Relaxed point defects in TbLaAl4 (F-43m)

Each is one defect in a periodic cell, named by the atoms that it adds and removes. Nearby atoms may have rearranged, and its site needn't be the most stable one. Unless it was free, the lattice is the bulk crystal's, which may come from another functional.

One interstitial H atom (Al8HLa2Tb2), relaxed in r2SCAN with the lattice free:
13
Lattice="-4.0105 -0.023 4.0049 4.0257 0.0099 4.0198 0.033 8.0247 -0.0127" pbc="T T T"
Al -0.938 2.999 0.963
Al -0.964 0.968 2.961
Al -2.953 2.982 2.97
Al 1.032 6.996 2.997
Tb 0.047 3.983 3.972
Tb -3.96 7.967 4.002
Al 1.117 1.05 4.925
Al -1.017 6.912 4.921
Al -2.987 4.954 4.97
H -0.247 0.256 5.892
La -1.931 1.954 5.96
La 2.07 5.976 5.975
Al -0.954 4.981 6.979
